Relaxed structures: Pm-3m CoAl(100) on Fm-3m BaO(100)

2 cells of CoAl(100) on 1 of BaO(100), with [01-1] along [011]; the film is strained by −2.1% and −2.1% in the plane and +1.7% along its normal. The learned potential PET-MAD placed the film on the substrate, for up to three pairs of terminations. DFT then relaxed up to 6 Å on each side of the interface, with the rest of the substrate held and the rest of the film rigid, and the same atoms of each slab alone.

The interface (10 Al, 7 Ba, 10 Co and 7 O atoms), relaxed in r2SCAN+rVV10:
34
Lattice="3.9007 0 0 0 3.9007 0 0 0 44.8" pbc="T T F"
Ba 3.9 3.9 6.724
O 1.946 1.942 6.862
O 3.893 0.004 9.396
Ba 1.953 1.954 9.454
Ba 0 0 12.234
O 1.95 1.95 12.234
O 0 0 14.992
Ba 1.95 1.95 14.992
Ba 0 0 17.75
O 1.95 1.95 17.75
O 0 0.002 20.478
Ba 1.952 1.951 20.516
Ba 0.004 0.001 23.125
O 1.958 1.953 23.248
Co 1.965 1.958 25.206
Co 0.02 0.011 25.459
Al 1.969 0.009 26.667
Al 0.017 1.961 26.667
Co 0.018 0.01 28.137
Co 1.968 1.96 28.138
Al 1.968 0.01 29.55
Al 0.018 1.96 29.55
Co 0.018 0.01 30.998
Co 1.968 1.96 30.998
Al 1.968 0.01 32.429
Al 0.018 1.96 32.429
Co 0.019 0.01 33.849
Co 1.969 1.96 33.849
Al 1.968 0.009 35.27
Al 0.017 1.959 35.27
Co 0.017 0.009 36.742
Co 1.968 1.959 36.742
Al 1.967 0.01 38.107
Al 0.016 1.96 38.107

The strained slab of Pm-3m CoAl(100) alone (10 Al and 10 Co atoms), relaxed in r2SCAN+rVV10:
20
Lattice="3.9007 0 0 0 3.9007 0 0 0 25.92" pbc="T T F"
Co 0.021 0.01 6.522
Co 1.969 1.961 6.522
Al 1.97 0.011 7.854
Al 0.019 1.96 7.854
Co 0.02 0.01 9.339
Co 1.97 1.961 9.339
Al 1.97 0.01 10.749
Al 0.02 1.961 10.749
Co 0.02 0.01 12.198
Co 1.97 1.961 12.198
Al 1.97 0.01 13.63
Al 0.02 1.961 13.63
Co 0.021 0.011 15.049
Co 1.971 1.961 15.049
Al 1.97 0.009 16.47
Al 0.019 1.96 16.47
Co 0.019 0.01 17.942
Co 1.97 1.96 17.942
Al 1.969 0.011 19.307
Al 0.018 1.961 19.307

The interface (10 Al, 7 Ba, 10 Co and 7 O atoms), relaxed in r2SCAN+rVV10:
34
Lattice="3.9007 0 0 0 3.9007 0 0 0 46.08" pbc="T T F"
Ba 3.9 3.9 7.004
O 1.946 1.942 7.142
O 3.893 0.004 9.676
Ba 1.953 1.954 9.734
Ba 0 0 12.514
O 1.95 1.95 12.514
O 0 0 15.272
Ba 1.95 1.95 15.272
Ba 0 0 18.03
O 1.95 1.95 18.03
Ba 1.955 1.953 20.682
O 0 3.881 20.853
Ba 0.012 0.036 23.5
O 1.97 1.963 24.112
Al 1.971 1.96 25.991
Al 0.022 0.002 26.514
Co 1.973 0.004 27.679
Co 0.022 1.953 27.679
Al 0.023 0.003 29.206
Al 1.973 1.954 29.162
Co 1.973 0.004 30.636
Co 0.023 1.954 30.636
Al 0.023 0.003 32.077
Al 1.973 1.954 32.077
Co 1.973 0.003 33.508
Co 0.023 1.954 33.508
Al 0.022 0.003 34.922
Al 1.972 1.954 34.922
Co 1.973 0.003 36.325
Co 0.022 1.953 36.325
Al 0.021 0.002 37.784
Al 1.972 1.953 37.784
Co 1.972 0.002 39.087
Co 0.022 1.953 39.087

The strained slab of Pm-3m CoAl(100) alone (10 Al and 10 Co atoms), relaxed in r2SCAN+rVV10:
20
Lattice="3.9007 0 0 0 3.9007 0 0 0 25.92" pbc="T T F"
Al 0.025 0.004 6.456
Al 1.975 1.955 6.456
Co 1.975 0.004 7.867
Co 0.025 1.955 7.867
Al 0.025 0.004 9.383
Al 1.975 1.955 9.383
Co 1.975 0.004 10.854
Co 0.025 1.955 10.854
Al 0.025 0.004 12.293
Al 1.975 1.955 12.293
Co 1.975 0.004 13.725
Co 0.025 1.955 13.725
Al 0.024 0.004 15.139
Al 1.975 1.954 15.139
Co 1.975 0.004 16.541
Co 0.024 1.954 16.541
Al 0.024 0.003 18
Al 1.974 1.954 18
Co 1.974 0.003 19.304
Co 0.024 1.953 19.304
